Relaxed structures from a DFT study of these cases:
- a Se vacancy with added 2 H near the interface of amorphous HfO2 on monolayer WSe2
- a Se vacancy near the interface of amorphous HfO2 on monolayer WSe2

They can include metastable forms and reference structures, such as a clean host or a free molecule. Learned potentials proposed many of the starting structures, and made any amorphous part.

A periodic cell (H10Hf50O104Se31W16, charge +1, net moment 1 μB), relaxed in r2SCAN+rVV10:
211
Lattice="13.1978 0 0 0 11.4296 0 0 0 20.1295" pbc="T T T"
Se 3.532 3.448 1.55
Se 6.962 3.491 1.451
Se 5.213 6.313 1.52
Se 8.594 6.37 1.532
Se 3.551 9.187 1.541
Se 6.945 9.208 1.535
Se 1.949 0.587 1.627
Se 8.546 0.582 1.565
Se 11.863 0.602 1.623
Se 5.231 0.662 1.557
Se 10.253 3.448 1.573
Se 0.294 3.453 1.593
Se 1.925 6.342 1.59
Se 11.881 6.326 1.584
Se 0.293 9.194 1.609
Se 10.236 9.215 1.601
W 6.92 5.374 3.146
W 8.538 2.521 3.19
W 5.305 2.646 3.158
W 3.574 5.348 3.208
W 10.217 5.376 3.218
W 5.247 8.248 3.157
W 8.559 8.255 3.231
W 3.686 10.983 3.214
W 6.812 11.053 3.195
W 1.942 2.515 3.274
W 11.863 2.5 3.282
W 0.304 5.364 3.261
W 1.954 8.245 3.269
W 11.861 8.219 3.272
W 0.315 11.079 3.303
W 10.186 11.109 3.276
H 5.221 11.144 4.218
H 5.376 1.519 4.421
Se 6.942 3.513 4.837
Se 5.26 6.327 4.792
Se 8.538 6.321 4.848
Se 2.071 0.581 4.914
Se 8.431 0.627 4.879
Se 0.3 3.469 4.948
Se 3.635 3.452 4.887
Se 10.173 3.468 4.893
Se 1.956 6.318 4.906
Se 11.841 6.307 4.933
Se 3.657 9.15 4.923
Se 6.863 9.181 4.879
Se 10.193 9.189 4.931
Se 11.844 0.61 4.968
Se 0.306 9.169 4.961
H 5.742 6.771 7.058
O 5.49 3.447 7.268
H 2.757 5.645 7.318
H 8.523 7.001 7.34
H 0.407 0.376 7.526
O 0.976 2.109 7.748
O 3.529 6.101 7.682
O 0.168 10.873 7.673
O 11.021 2.518 7.818
O 6.111 6.375 7.858
O 8.434 7.716 7.984
O 4.06 0.987 8.246
Hf 5.994 1.777 8.177
O 2.87 9.402 8.159
O 8 1.389 8.471
O 13.146 5.073 8.457
O 1.074 7.702 8.531
Hf 12.73 3.199 8.614
Hf 5.014 4.754 8.71
O 11.969 8.665 8.897
O 6.062 11.167 8.949
O 10.72 6.408 9.024
Hf 2.427 1.913 9.065
O 3.2 3.819 9.114
Hf 3.018 7.553 9.12
Hf 0.677 9.68 9.1
Hf 10.045 8.274 9.304
O 5.032 8.546 9.338
Hf 4.101 10.504 9.269
Hf 9.975 2.038 9.358
Hf 6.859 7.504 9.468
O 8.812 3.765 9.603
Hf 12.774 6.714 9.552
O 5.82 2.953 9.743
O 9.911 11.232 9.713
O 8.145 9.21 9.834
O 2.125 11.416 9.767
Hf 7.852 11.238 9.881
O 6.516 5.52 10.142
O 0.878 2.946 10.222
O 4.087 6.042 10.214
O 11.787 1.357 10.284
O 11.345 3.666 10.313
Hf 9.962 5.205 10.6
O 1.655 6.266 10.594
O 2.288 9.057 10.596
O 8.828 7.041 10.722
O 13.095 10.601 10.914
Hf 7.359 3.336 11.029
Hf 2.396 4.389 10.989
O 8.418 1.462 11.098
O 3.206 2.111 11.099
O 13.148 8.052 11.184
O 10.52 8.992 11.21
O 4.288 10.785 11.341
Hf 11.2 11.118 11.35
O 11.615 6.086 11.393
O 6.416 7.856 11.567
O 7.088 10.51 11.674
Hf 12.673 2.669 11.81
Hf 1.745 11.031 11.814
Hf 5.258 6.077 11.884
O 8.909 4.344 12.124
Hf 1.74 7.767 12.124
Hf 8.472 8.753 12.062
O 6.314 1.927 12.292
Hf 4.41 1.314 12.423
O 0.913 4.26 12.378
O 3.799 4.676 12.381
O 3.842 7.816 12.431
O 6.393 4.474 12.492
O 0.793 1.267 12.65
Hf 5.292 9.382 12.578
O 11.29 1.252 12.748
Hf 11.722 7.675 12.652
O 9.392 10.678 12.869
Hf 7.662 0.534 13.117
O 1.393 9.53 13.147
O 11.82 3.725 13.348
O 2.978 0.185 13.359
O 9.763 8.061 13.498
O 0.463 7.135 13.607
O 5.624 11.309 13.6
O 7.161 8.947 13.692
O 11.926 9.557 13.651
O 8.578 2.262 13.798
Hf 7.871 4.236 13.933
O 3.708 2.493 13.989
O 5.239 6.313 14.045
Hf 0.075 5.071 14.135
O 8.005 6.239 14.08
Hf 10.558 2.416 14.248
O 11.471 6.213 14.151
Hf 4.274 4.378 14.435
Hf 1.895 1.544 14.465
O 2.669 5.62 14.574
O 4.802 9.012 14.602
O 0.724 3.151 14.844
Hf 10.245 10.051 14.775
Hf 0.353 9.422 15.039
O 6.243 3.891 15.058
O 9.632 4.276 15.139
Hf 9.776 6.508 15.147
Hf 6.65 7.539 15.062
O 7.722 11.347 15.101
Hf 3.5 7.311 15.247
O 10.23 0.669 15.303
O 1.233 11.254 15.44
Hf 5.642 10.742 15.533
O 2.067 8.615 15.779
O 10.175 8.365 15.931
O 11.945 10.321 16.024
O 11.529 2.607 16.1
O 13.173 5.203 16.163
O 7.96 6.849 16.423
O 5.201 7.111 16.388
O 2.31 2.084 16.484
O 4.231 4.003 16.535
O 6.081 1.149 16.612
O 6.686 9.342 16.561
O 12.896 8.027 16.836
O 4.029 11.069 16.797
Hf 8.33 0.789 16.914
O 8.146 2.874 16.86
Hf 0.26 3.233 16.901
Hf 11.417 0.588 17.139
Hf 6.206 3.391 17.051
O 10.218 5.859 17.099
O 2.957 6.594 17.067
O 9.627 10.611 17.169
Hf 10.114 3.737 17.253
Hf 1.957 0.151 17.407
O 0.104 1.195 17.603
Hf 1.693 8.018 17.828
Hf 10.832 8.917 17.786
Hf 12.386 6.139 17.908
O 9.982 1.7 17.99
O 6.467 5.134 18.035
Hf 3.227 3.115 18.089
O 11.916 4.113 18.171
Hf 4.753 6.472 18.204
Hf 8.186 6.431 18.298
O 1.406 9.959 18.334
Hf 5.099 0.498 18.393
O 1.432 3.764 18.39
O 7.32 0.053 18.508
Hf 7.109 9.427 18.5
O 8.886 8.369 18.596
O 5.247 2.573 18.651
O 11.759 10.555 18.708
O 3.133 1.121 18.791
O 9.024 4.577 18.925
O 0.822 6.625 18.887
O 6.473 7.498 18.893
O 3.632 8.089 18.913
H 12.707 10.428 18.909
O 11.3 7.433 18.953
O 3.633 4.981 19.139
H 4.15 8.922 19.108
H 2.707 5.295 19.203
O 5.289 10.089 19.16
H 8.469 3.978 19.44

A periodic cell (H10Hf50O104Se31W16), relaxed in r2SCAN+rVV10:
211
Lattice="13.1978 0 0 0 11.4296 0 0 0 20.1295" pbc="T T T"
Se 1.89 0.598 1.547
Se 5.211 0.602 1.518
Se 8.603 0.602 1.494
Se 6.916 3.473 1.48
Se 10.274 3.47 1.529
Se 8.57 6.364 1.533
Se 3.561 9.15 1.548
Se 11.864 0.601 1.578
Se 0.325 3.448 1.575
Se 3.61 3.4 1.585
Se 1.956 6.288 1.594
Se 5.221 6.312 1.556
Se 11.888 6.312 1.57
Se 0.302 9.157 1.577
Se 6.928 9.241 1.555
Se 10.228 9.19 1.571
W 8.588 2.518 3.149
W 5.372 2.465 3.17
W 11.867 2.504 3.24
W 3.604 5.315 3.23
W 6.922 5.364 3.174
W 10.219 5.373 3.201
W 1.958 8.206 3.247
W 11.857 8.212 3.242
W 5.233 8.262 3.186
W 8.558 8.264 3.214
W 3.541 11.046 3.191
W 10.203 11.099 3.236
W 6.93 11.234 3.156
W 1.956 2.455 3.251
W 0.305 5.346 3.25
W 0.298 11.064 3.254
H 6.041 1.066 4.191
H 4.484 0.159 4.485
Se 6.975 3.453 4.829
Se 5.268 6.328 4.816
Se 8.548 6.334 4.846
Se 6.864 9.303 4.824
Se 1.964 0.565 4.918
Se 11.85 0.606 4.917
Se 8.546 0.67 4.881
Se 3.679 3.349 4.864
Se 0.312 3.447 4.916
Se 10.197 3.472 4.865
Se 1.961 6.285 4.9
Se 11.843 6.304 4.91
Se 0.304 9.153 4.92
Se 3.615 9.178 4.892
Se 10.197 9.186 4.905
H 5.804 6.737 7.039
H 2.833 5.741 7.174
O 5.497 3.463 7.279
H 8.512 7.058 7.309
H 0.399 0.385 7.519
O 3.55 6.125 7.699
O 0.159 10.887 7.692
O 0.979 2.111 7.76
O 11.017 2.522 7.826
O 6.138 6.369 7.871
O 8.432 7.742 7.989
Hf 5.999 1.786 8.171
O 2.858 9.412 8.182
O 4.066 0.994 8.255
O 8.002 1.393 8.48
O 13.138 5.074 8.481
O 1.072 7.704 8.541
Hf 12.73 3.198 8.614
Hf 5.016 4.761 8.715
O 11.969 8.67 8.907
O 10.717 6.415 9.033
O 6.065 11.174 8.955
Hf 2.431 1.918 9.07
O 3.204 3.823 9.128
Hf 3.015 7.557 9.123
Hf 0.681 9.688 9.1
Hf 10.044 8.28 9.305
O 5.035 8.556 9.343
Hf 4.106 10.51 9.276
Hf 9.974 2.042 9.362
Hf 6.861 7.509 9.47
O 8.807 3.768 9.611
Hf 12.772 6.721 9.559
O 5.824 2.951 9.747
O 9.909 11.236 9.718
O 8.145 9.216 9.849
O 2.128 11.423 9.778
Hf 7.849 11.244 9.889
O 0.878 2.949 10.228
O 6.512 5.522 10.157
O 4.088 6.058 10.219
O 11.792 1.356 10.281
O 11.337 3.663 10.322
Hf 9.957 5.208 10.604
O 1.654 6.269 10.604
O 2.28 9.064 10.615
O 8.822 7.044 10.723
O 13.092 10.6 10.919
Hf 7.355 3.335 11.036
Hf 2.392 4.393 10.991
O 8.415 1.464 11.107
O 3.208 2.115 11.108
O 13.143 8.049 11.196
O 10.517 8.995 11.215
O 4.293 10.787 11.348
O 11.608 6.085 11.402
Hf 11.2 11.12 11.35
O 6.413 7.861 11.576
O 7.083 10.514 11.684
Hf 12.672 2.669 11.81
Hf 1.74 11.024 11.821
Hf 5.257 6.081 11.89
O 8.902 4.351 12.129
Hf 1.737 7.768 12.134
Hf 8.469 8.756 12.067
O 6.31 1.925 12.3
Hf 4.406 1.311 12.429
O 0.908 4.261 12.381
O 3.797 4.68 12.382
O 3.84 7.821 12.445
O 6.385 4.471 12.499
Hf 5.293 9.384 12.591
O 0.789 1.265 12.652
O 11.284 1.255 12.743
Hf 11.717 7.675 12.66
O 9.387 10.678 12.875
Hf 7.658 0.533 13.129
O 1.386 9.527 13.157
O 11.814 3.726 13.347
O 2.973 0.182 13.363
O 9.758 8.058 13.5
O 0.457 7.133 13.615
O 5.621 11.309 13.616
O 7.161 8.947 13.701
O 11.921 9.554 13.661
O 8.573 2.263 13.799
Hf 7.865 4.238 13.939
O 3.703 2.493 13.992
Hf 0.068 5.069 14.136
O 7.998 6.24 14.089
O 5.239 6.313 14.052
Hf 10.553 2.417 14.248
O 11.465 6.211 14.156
Hf 4.273 4.377 14.436
Hf 1.889 1.542 14.468
O 2.666 5.618 14.57
O 4.805 9.011 14.614
O 0.714 3.146 14.839
Hf 10.239 10.052 14.783
O 6.238 3.886 15.06
O 9.626 4.274 15.139
Hf 6.649 7.543 15.08
Hf 0.346 9.412 15.053
O 7.723 11.351 15.111
Hf 9.77 6.506 15.154
Hf 3.5 7.306 15.25
O 10.241 0.667 15.292
O 1.224 11.254 15.442
Hf 5.64 10.739 15.553
O 2.073 8.616 15.776
O 10.167 8.363 15.936
O 11.94 10.316 16.032
O 11.521 2.608 16.099
O 13.17 5.199 16.159
O 7.957 6.841 16.434
O 5.197 7.106 16.394
O 2.3 2.089 16.483
O 4.225 4.002 16.535
O 6.079 1.144 16.628
O 6.686 9.343 16.581
O 12.902 8.02 16.818
O 4.02 11.08 16.796
Hf 8.318 0.786 16.934
O 8.139 2.871 16.859
Hf 0.255 3.23 16.9
Hf 11.412 0.589 17.136
Hf 6.201 3.393 17.057
O 10.221 5.852 17.094
O 2.949 6.582 17.061
O 9.622 10.616 17.156
Hf 10.108 3.738 17.255
Hf 1.954 0.153 17.408
O 0.096 1.197 17.601
Hf 1.691 8.014 17.826
Hf 10.813 8.919 17.793
Hf 12.384 6.137 17.905
O 9.975 1.698 17.989
O 6.459 5.134 18.035
Hf 3.22 3.122 18.096
O 11.911 4.11 18.166
Hf 4.74 6.469 18.212
Hf 8.171 6.433 18.317
O 1.398 9.957 18.316
Hf 5.09 0.504 18.412
O 1.425 3.773 18.381
O 7.315 0.053 18.529
Hf 7.086 9.426 18.54
O 5.24 2.581 18.65
O 8.875 8.372 18.593
O 11.739 10.559 18.708
O 3.125 1.129 18.788
O 9.014 4.577 18.918
O 0.816 6.624 18.88
O 11.294 7.432 18.939
O 6.46 7.492 18.896
O 3.622 8.09 18.887
H 12.678 10.437 18.941
O 3.629 4.977 19.143
H 4.129 8.922 19.112
O 5.259 10.082 19.132
H 2.708 5.293 19.245
H 8.482 3.981 19.46

A periodic cell (H10Hf50O104Se31W16), relaxed in r2SCAN+rVV10:
211
Lattice="13.1978 0 0 0 11.4296 0 0 0 20.1295" pbc="T T T"
Se 5.295 0.638 1.502
Se 8.63 0.592 1.512
Se 6.921 3.446 1.49
Se 3.546 3.478 1.526
Se 5.244 6.314 1.524
Se 8.611 6.321 1.523
Se 6.994 9.137 1.478
Se 1.995 0.593 1.631
Se 11.916 0.606 1.609
Se 10.261 3.438 1.558
Se 0.31 3.474 1.58
Se 11.908 6.325 1.58
Se 1.965 6.372 1.598
Se 0.355 9.204 1.615
Se 10.288 9.191 1.575
Se 3.614 9.278 1.615
W 5.164 2.544 3.146
W 6.93 10.987 3.122
W 8.564 2.487 3.178
W 3.604 5.364 3.212
W 6.929 5.351 3.152
W 10.243 5.354 3.209
W 5.322 8.25 3.158
W 8.605 8.223 3.198
W 10.236 11.088 3.244
W 1.969 2.537 3.25
W 11.876 2.509 3.264
W 0.326 5.379 3.255
W 11.902 8.222 3.26
W 2.011 8.269 3.277
W 0.352 11.096 3.305
W 3.745 11.197 3.264
H 4.658 1.265 4.261
H 5.634 11.249 4.257
Se 8.484 0.587 4.848
Se 6.885 3.413 4.789
Se 5.293 6.333 4.798
Se 8.565 6.293 4.837
Se 2.055 0.64 4.941
Se 11.864 0.615 4.946
Se 0.314 3.481 4.928
Se 3.606 3.478 4.901
Se 10.181 3.454 4.882
Se 1.985 6.338 4.902
Se 11.863 6.31 4.921
Se 3.735 9.249 4.89
Se 6.945 9.159 4.855
Se 10.229 9.175 4.906
Se 0.35 9.18 4.954
H 5.798 6.726 7.035
H 2.814 5.724 7.193
O 5.466 3.454 7.281
H 8.509 7.042 7.31
H 0.393 0.387 7.523
O 3.539 6.118 7.698
O 0.155 10.888 7.696
O 0.972 2.11 7.761
O 11.012 2.521 7.827
O 6.128 6.361 7.87
O 8.426 7.73 7.986
Hf 5.991 1.782 8.166
O 2.85 9.409 8.178
O 4.057 0.99 8.255
O 7.995 1.392 8.479
O 13.134 5.072 8.481
O 1.066 7.702 8.54
Hf 12.723 3.197 8.616
Hf 5.006 4.756 8.717
O 11.962 8.668 8.905
O 6.057 11.171 8.949
O 10.712 6.412 9.032
Hf 2.424 1.915 9.072
O 3.193 3.821 9.131
Hf 3.01 7.555 9.12
Hf 0.674 9.685 9.101
Hf 10.037 8.277 9.301
O 5.028 8.552 9.338
Hf 4.099 10.507 9.274
Hf 9.966 2.039 9.361
Hf 6.854 7.503 9.467
O 8.801 3.766 9.609
Hf 12.765 6.719 9.559
O 5.818 2.947 9.744
O 9.901 11.231 9.716
O 8.137 9.212 9.842
O 2.121 11.419 9.779
Hf 7.842 11.24 9.884
O 0.869 2.944 10.23
O 6.506 5.517 10.157
O 4.082 6.058 10.218
O 11.783 1.353 10.282
O 11.331 3.661 10.323
Hf 9.951 5.206 10.603
O 1.647 6.266 10.604
O 2.275 9.06 10.613
O 8.815 7.041 10.72
O 13.085 10.598 10.919
Hf 7.347 3.334 11.034
Hf 2.383 4.39 10.993
O 8.409 1.461 11.105
O 3.2 2.113 11.108
O 13.137 8.047 11.196
O 10.51 8.991 11.212
O 4.287 10.784 11.345
Hf 11.191 11.116 11.35
O 11.602 6.083 11.401
O 6.406 7.858 11.571
O 7.077 10.511 11.679
Hf 12.663 2.666 11.81
Hf 1.733 11.021 11.82
Hf 5.25 6.079 11.889
O 8.895 4.35 12.127
Hf 1.732 7.764 12.133
Hf 8.462 8.752 12.064
O 6.304 1.923 12.296
Hf 4.4 1.309 12.428
O 0.9 4.258 12.382
O 3.787 4.681 12.382
O 3.834 7.818 12.443
O 6.376 4.468 12.5
Hf 5.286 9.381 12.588
O 0.782 1.262 12.651
O 11.278 1.252 12.743
Hf 11.71 7.673 12.659
O 9.382 10.675 12.872
Hf 7.653 0.531 13.123
O 1.381 9.524 13.157
O 11.806 3.723 13.347
O 2.968 0.179 13.361
O 9.751 8.057 13.498
O 0.451 7.13 13.615
O 5.615 11.307 13.611
O 7.154 8.944 13.696
O 11.914 9.551 13.66
O 8.567 2.261 13.797
Hf 7.86 4.235 13.938
O 3.697 2.491 13.989
Hf 0.06 5.067 14.136
O 7.994 6.237 14.085
O 5.233 6.313 14.052
Hf 10.547 2.414 14.248
O 11.459 6.209 14.155
Hf 4.269 4.375 14.435
Hf 1.883 1.54 14.466
O 2.665 5.619 14.577
O 4.797 9.011 14.61
O 0.709 3.144 14.839
Hf 10.231 10.047 14.782
O 6.234 3.888 15.061
O 9.621 4.271 15.139
Hf 6.645 7.541 15.077
Hf 0.341 9.41 15.051
O 7.717 11.35 15.104
Hf 9.764 6.502 15.154
O 10.234 0.663 15.292
Hf 3.496 7.309 15.252
O 1.218 11.251 15.439
Hf 5.635 10.738 15.547
O 2.065 8.615 15.781
O 10.166 8.357 15.933
O 11.934 10.311 16.032
O 11.516 2.604 16.097
O 13.163 5.196 16.159
O 7.952 6.835 16.43
O 5.193 7.111 16.396
O 2.295 2.082 16.48
O 4.219 3.992 16.528
O 6.072 1.14 16.623
O 6.689 9.339 16.563
O 12.894 8.019 16.826
O 4.015 11.07 16.796
Hf 8.314 0.784 16.925
O 8.133 2.868 16.853
Hf 0.249 3.225 16.899
Hf 11.407 0.584 17.135
Hf 6.195 3.392 17.058
O 10.212 5.848 17.097
O 2.952 6.595 17.068
O 9.615 10.607 17.151
Hf 10.101 3.732 17.256
Hf 1.95 0.147 17.406
O 0.091 1.192 17.599
Hf 1.687 8.014 17.834
Hf 10.82 8.912 17.789
Hf 12.381 6.129 17.908
O 9.969 1.693 17.984
O 6.452 5.132 18.035
Hf 3.216 3.115 18.089
O 11.906 4.104 18.166
Hf 4.742 6.479 18.219
Hf 8.174 6.424 18.313
O 1.391 9.956 18.321
Hf 5.086 0.495 18.41
O 1.42 3.767 18.379
O 7.314 0.052 18.518
Hf 7.103 9.425 18.518
O 5.231 2.575 18.648
O 8.883 8.361 18.586
O 11.732 10.559 18.708
O 3.12 1.122 18.786
O 9.008 4.565 18.917
O 0.816 6.614 18.879
O 11.297 7.427 18.942
O 6.467 7.494 18.882
O 3.61 8.082 18.93
H 12.671 10.44 18.943
O 3.62 4.982 19.124
H 4.119 8.914 19.145
O 5.275 10.073 19.127
H 2.697 5.298 19.21
H 8.48 3.977 19.474

A periodic cell (H10Hf50O104Se31W16, charge -1, net moment 1 μB), relaxed in r2SCAN+rVV10:
211
Lattice="13.1978 0 0 0 11.4296 0 0 0 20.1295" pbc="T T T"
Se 8.571 0.624 1.533
Se 5.219 0.677 1.522
Se 6.933 3.496 1.46
Se 5.19 6.321 1.513
Se 8.575 6.378 1.511
Se 3.527 9.199 1.546
Se 6.917 9.206 1.504
Se 1.912 0.615 1.606
Se 11.857 0.632 1.622
Se 0.287 3.472 1.606
Se 3.509 3.461 1.552
Se 10.243 3.47 1.563
Se 1.907 6.349 1.597
Se 11.866 6.346 1.578
Se 0.283 9.214 1.608
Se 10.227 9.234 1.586
W 6.904 5.393 3.135
W 5.221 8.255 3.142
W 6.852 11.096 3.14
W 8.538 2.546 3.179
W 5.253 2.616 3.166
W 3.564 5.364 3.208
W 10.202 5.393 3.207
W 8.544 8.272 3.196
W 3.64 11.053 3.188
W 1.942 2.52 3.276
W 11.841 2.529 3.278
W 0.275 5.384 3.264
W 11.842 8.242 3.261
W 1.943 8.256 3.26
W 0.296 11.104 3.298
W 10.178 11.128 3.26
H 5.232 11.226 4.116
H 5.284 1.522 4.452
Se 6.918 3.518 4.809
Se 8.52 6.35 4.829
Se 5.253 6.351 4.786
Se 6.852 9.225 4.836
Se 2.051 0.595 4.917
Se 8.424 0.651 4.865
Se 0.286 3.486 4.942
Se 3.611 3.472 4.891
Se 10.154 3.497 4.885
Se 1.941 6.335 4.901
Se 11.814 6.333 4.925
Se 0.293 9.187 4.944
Se 3.646 9.201 4.895
Se 10.166 9.207 4.909
Se 11.825 0.631 4.956
H 5.864 6.709 7.021
H 2.924 5.793 7.067
O 5.503 3.445 7.288
H 8.526 7.08 7.296
H 0.431 0.356 7.494
O 3.578 6.115 7.706
O 0.18 10.87 7.705
O 1.005 2.083 7.755
O 11.011 2.541 7.809
O 6.176 6.355 7.869
O 8.458 7.74 8.002
Hf 6.018 1.771 8.162
O 2.878 9.392 8.189
O 4.091 0.972 8.263
O 8.018 1.391 8.491
O 13.149 5.039 8.508
O 1.089 7.682 8.538
Hf 12.746 3.154 8.597
Hf 5.042 4.75 8.71
O 11.989 8.655 8.914
O 6.087 11.159 8.966
Hf 2.454 1.898 9.068
O 3.236 3.8 9.126
O 10.739 6.395 9.051
Hf 3.03 7.535 9.119
Hf 0.706 9.667 9.1
Hf 9.988 2.047 9.346
Hf 10.069 8.26 9.317
Hf 4.124 10.492 9.283
O 5.06 8.539 9.354
Hf 6.884 7.503 9.473
O 8.821 3.768 9.622
Hf 12.797 6.695 9.564
O 5.853 2.939 9.747
O 9.925 11.248 9.703
O 2.154 11.404 9.785
O 8.176 9.212 9.869
Hf 7.864 11.241 9.899
O 11.865 1.347 10.182
O 0.912 2.941 10.213
O 6.529 5.527 10.16
O 4.1 6.037 10.223
O 11.343 3.639 10.328
Hf 9.979 5.194 10.626
O 1.671 6.25 10.599
O 2.304 9.041 10.616
O 8.857 7.037 10.744
O 13.115 10.579 10.915
Hf 7.373 3.322 11.044
Hf 2.426 4.379 10.978
O 8.42 1.455 11.116
O 3.233 2.103 11.109
O 13.167 8.03 11.198
O 10.549 8.999 11.225
Hf 11.233 11.137 11.293
O 11.639 6.063 11.416
O 4.307 10.772 11.357
O 6.443 7.854 11.59
O 7.092 10.51 11.693
Hf 12.704 2.665 11.775
Hf 1.762 10.991 11.831
Hf 5.28 6.075 11.892
Hf 1.765 7.747 12.138
Hf 8.498 8.764 12.078
O 8.927 4.33 12.15
O 6.325 1.927 12.33
Hf 4.418 1.304 12.444
O 0.941 4.234 12.37
O 3.829 4.659 12.377
O 6.418 4.475 12.497
O 3.868 7.806 12.455
O 0.791 1.234 12.639
O 11.267 1.296 12.624
Hf 5.324 9.382 12.596
Hf 11.747 7.662 12.665
O 9.394 10.66 12.888
Hf 7.672 0.523 13.153
O 1.42 9.492 13.156
O 11.831 3.723 13.314
O 2.986 0.168 13.371
O 9.788 8.062 13.524
O 0.474 7.105 13.604
O 5.628 11.297 13.624
O 7.206 8.954 13.719
O 11.976 9.507 13.716
O 8.605 2.248 13.821
O 3.698 2.481 14
Hf 7.872 4.218 13.956
Hf 0.082 5.048 14.113
O 8.01 6.223 14.115
O 5.263 6.299 14.059
Hf 10.588 2.405 14.209
O 11.475 6.199 14.161
Hf 4.263 4.367 14.435
Hf 1.877 1.515 14.469
O 2.671 5.623 14.537
O 4.853 9.004 14.612
O 0.693 3.107 14.816
Hf 10.284 9.986 14.782
O 7.693 0.008 15.145
O 10.495 0.586 15.119
O 6.227 3.861 15.056
O 9.636 4.267 15.147
Hf 6.663 7.547 15.087
Hf 0.377 9.337 15.109
Hf 9.784 6.487 15.171
Hf 3.533 7.31 15.226
O 1.192 11.247 15.442
Hf 5.621 10.755 15.577
O 2.206 8.69 15.762
O 10.189 8.318 15.99
O 11.498 2.608 16.089
O 13.177 5.148 16.122
O 11.956 10.175 16.164
O 5.21 7.121 16.399
O 2.278 2.083 16.48
O 4.203 4.006 16.535
O 7.957 6.864 16.458
O 13.126 7.865 16.638
O 6.664 9.38 16.62
O 6.04 1.152 16.685
O 3.999 11.091 16.807
O 8.103 2.881 16.872
Hf 0.234 3.208 16.889
Hf 8.24 0.796 17.014
O 2.961 6.554 17.019
O 9.566 10.656 16.998
Hf 11.404 0.577 17.054
Hf 6.164 3.382 17.061
O 10.202 5.843 17.112
Hf 10.096 3.736 17.253
Hf 1.92 0.131 17.405
O 0.065 1.174 17.588
Hf 12.409 6.161 17.821
Hf 1.721 7.985 17.797
O 9.95 1.67 17.929
Hf 10.64 8.989 17.859
O 6.448 5.127 18.027
Hf 3.18 3.118 18.098
O 11.904 4.125 18.131
Hf 4.718 6.438 18.201
Hf 8.131 6.413 18.337
O 1.38 9.921 18.275
O 1.385 3.753 18.38
Hf 5.032 0.517 18.462
O 7.275 0.041 18.594
O 8.816 8.4 18.64
Hf 6.986 9.414 18.605
O 5.192 2.596 18.664
O 3.077 1.127 18.793
O 0.817 6.6 18.843
O 11.377 7.519 18.841
O 11.535 10.653 18.756
O 8.997 4.571 18.919
O 6.426 7.467 18.901
O 3.619 8.045 18.894
O 3.579 4.975 19.126
H 4.102 8.885 19.137
O 5.176 10.077 19.149
H 12.424 10.545 19.127
H 2.664 5.299 19.25
H 8.496 3.991 19.512
